Relaxed structures: Fm-3m LaBi(100) on R-3 BaSnF6(10-10)

5 cells of LaBi(100) on 2 of BaSnF6(10-10), with [031] along [1-213]; the film is strained by −1.2% and −1.3% in the plane and +0.4% along its normal. The learned potential PET-MAD placed the film on the substrate, for up to three pairs of terminations. DFT then relaxed up to 6 Å on each side of the interface, with the rest of the substrate held and the rest of the film rigid, and the same atoms of each slab alone.

The interface (18 Ba, 20 Bi, 108 F, 20 La and 18 Sn atoms), relaxed in r2SCAN+rVV10:
184
Lattice="7.3183 7.32 0 -7.3183 7.32 0 0 0 46.08" pbc="T T F"
F -2.567 7.032 6.882
F 4.751 7.032 6.882
F 0.139 1.068 7.237
F 0.139 8.388 7.237
F 0.073 5.905 7.957
F 0.073 13.225 7.957
Sn -1.202 7.377 8.258
Sn 6.116 7.377 8.258
Ba -4.911 7.28 8.468
Ba 2.408 7.28 8.468
F -2.446 8.872 8.737
F 4.872 8.872 8.737
F -0.136 3.288 9.063
F -0.136 10.608 9.063
F 2.455 4.726 9.287
F 2.455 12.046 9.287
F -2.399 6.193 9.365
F 4.919 6.193 9.365
F -0.067 0.455 9.861
F -0.067 7.775 9.861
F -4.913 9.503 9.939
F 2.405 9.503 9.939
Sn 1.196 3.681 10.424
Sn 1.196 11.001 10.424
Ba -2.41 3.658 10.503
Ba -2.41 10.978 10.503
F 0.045 5.209 10.912
F 0.045 12.529 10.912
F -4.883 6.918 11.131
F 2.436 6.918 11.131
F -2.466 8.414 11.512
F 4.852 8.415 11.512
F 0.043 2.609 11.633
F 0.043 9.929 11.633
F 2.478 4.05 11.89
F 2.478 11.37 11.89
F -2.437 5.833 12.216
F 4.881 5.833 12.216
Ba -0.017 0.028 12.582
Sn -3.664 7.322 12.64
Ba -0.017 7.348 12.582
Sn 3.655 7.322 12.64
F -4.891 8.822 13.016
F 2.428 8.822 13.016
F -2.451 3.245 13.247
F -2.451 10.565 13.247
F 0.012 4.747 13.635
F 0.012 12.067 13.635
F -4.891 6.233 13.735
F 2.428 6.233 13.735
F -2.428 7.735 14.123
F 4.89 7.735 14.123
F 0.012 2.158 14.354
F 0.012 9.478 14.354
Sn -1.22 3.66 14.742
Ba 2.439 3.66 14.742
Sn -1.22 10.98 14.742
Ba 2.439 10.98 14.742
F -2.451 5.162 15.13
F 4.867 5.162 15.13
F -0.012 6.905 15.36
F -0.012 14.225 15.36
F -4.867 8.407 15.748
F 2.451 8.407 15.748
F -2.451 2.573 15.848
F -2.451 9.893 15.848
F 0.012 4.075 16.236
F 0.012 11.395 16.236
F -4.867 5.818 16.467
F 2.451 5.818 16.467
Sn -6.099 7.32 16.855
Ba -2.439 7.32 16.855
Sn 1.22 7.32 16.855
Ba 4.879 7.32 16.855
F -0.012 1.502 17.243
F -0.012 8.822 17.243
F 2.428 3.245 17.473
F 2.428 10.565 17.473
F -2.428 4.747 17.861
F -2.428 12.067 17.861
F -0.012 6.233 17.962
F -0.012 13.553 17.962
F -4.867 7.735 18.349
F 2.451 7.735 18.349
F -2.428 9.478 18.58
F 4.89 9.478 18.58
Sn -3.659 3.66 18.968
Ba 0 3.66 18.968
Sn 3.659 3.66 18.968
Ba 0 10.98 18.968
F -4.891 5.162 19.356
F 2.428 5.162 19.356
F -2.451 6.905 19.586
F 4.867 6.905 19.586
F 0.012 1.087 19.974
F 0.012 8.407 19.974
F 2.428 2.573 20.075
F 2.428 9.893 20.075
F -2.428 4.075 20.462
F -2.428 11.395 20.462
F 0.005 5.83 20.696
F -0.005 13.126 20.708
Sn -1.219 7.325 21.066
Ba 2.436 7.315 21.053
Sn 6.102 7.314 21.051
Ba -4.869 7.315 21.271
F 4.876 8.817 21.445
F -2.434 8.806 21.526
F 0.006 3.345 21.764
F 0.044 10.52 21.759
F 2.464 12.027 22.015
F 2.4 4.791 22.102
F 4.897 6.262 22.215
F -2.358 6.225 22.255
F -0.012 0.462 22.531
F 0.019 7.741 22.555
F 2.455 9.428 22.785
F -4.85 9.539 22.839
Ba -2.421 3.626 23.093
Ba -2.428 10.977 23.232
Sn 1.301 10.98 23.223
Sn 1.236 3.71 23.277
F -0.013 12.428 23.539
F -0.039 5.154 23.82
F 2.416 6.841 23.793
F -4.97 7.005 23.881
F 4.888 8.498 24.236
F 0.004 2.57 24.298
F 0.032 9.998 24.39
F -2.329 8.507 24.462
F 2.668 11.424 24.544
F 2.522 4.066 24.701
F 4.836 5.891 25.024
Ba 0.034 14.51 25.117
Ba 0.001 7.514 25.205
Sn 3.596 7.414 25.251
F 2.312 8.872 25.54
Sn -3.854 8.037 25.856
F 2.357 6.525 26.554
F -2.128 6.728 26.562
F -3.028 9.941 26.625
F 1.046 12.655 26.615
F 0.2 1.63 26.873
F 4.517 7.981 26.902
La 1.278 12.016 28.722
La 2.826 7.592 28.869
Bi -0.124 9.02 28.924
La -3.116 10.534 28.871
La -0.233 1.793 29.017
La -1.7 6.161 28.958
Bi -3.14 3.278 29.066
Bi 1.238 4.703 29.07
Bi 5.707 6.062 29.168
Bi -4.582 7.627 29.162
La -3.13 3.248 32.34
La 1.276 4.71 32.341
Bi 2.743 7.632 32.333
La -0.18 9.1 32.267
Bi 1.272 12.025 32.348
Bi -0.196 1.779 32.427
Bi -1.654 6.178 32.373
La 5.667 6.161 32.381
La -4.585 7.635 32.38
Bi -3.111 10.556 32.364
La -0.193 1.785 35.71
Bi -3.12 3.245 35.665
Bi 1.271 4.709 35.665
La -1.657 6.177 35.71
Bi 5.662 6.173 35.665
Bi -4.584 7.637 35.665
La 2.734 7.641 35.71
Bi -0.193 9.101 35.665
La -3.12 10.569 35.71
La 1.271 12.033 35.71
La -3.113 3.248 38.882
La 1.278 4.712 38.882
La 5.669 6.176 38.882
La -4.576 7.64 38.882
La -0.185 9.104 38.882
Bi -0.187 1.783 39.012
Bi -1.651 6.175 39.012
Bi 2.74 7.639 39.012
Bi -3.114 10.567 39.012
Bi 1.277 12.031 39.012

The strained slab of Fm-3m LaBi(100) alone (20 Bi and 20 La atoms), relaxed in r2SCAN+rVV10:
40
Lattice="7.3183 7.32 0 -7.3183 7.32 0 0 0 23.04" pbc="T T F"
Bi -3.116 3.201 6.489
Bi 1.275 4.665 6.489
Bi 5.666 6.129 6.489
Bi -4.58 7.593 6.489
Bi -0.189 9.057 6.489
La -0.189 1.737 6.648
La -1.652 6.129 6.649
La 2.739 7.593 6.649
La -3.116 10.521 6.648
La 1.275 11.985 6.648
Bi -0.189 1.737 9.895
La -3.116 3.201 9.859
La 1.275 4.665 9.859
Bi -1.653 6.129 9.895
La 5.665 6.129 9.859
La -4.58 7.592 9.859
Bi 2.738 7.593 9.895
La -0.189 9.057 9.859
Bi -3.116 10.521 9.895
Bi 1.275 11.985 9.895
La -0.187 1.737 13.213
Bi -3.114 3.197 13.169
Bi 1.277 4.661 13.169
La -1.651 6.129 13.213
Bi 5.668 6.125 13.169
Bi -4.578 7.589 13.169
La 2.74 7.593 13.213
Bi -0.187 9.053 13.169
La -3.115 10.521 13.213
La 1.276 11.985 13.213
La -3.107 3.2 16.386
La 1.284 4.664 16.386
La 5.675 6.128 16.386
La -4.571 7.592 16.386
La -0.18 9.056 16.386
Bi -0.181 1.735 16.516
Bi -1.645 6.127 16.516
Bi 2.746 7.591 16.516
Bi -3.109 10.519 16.516
Bi 1.282 11.983 16.516
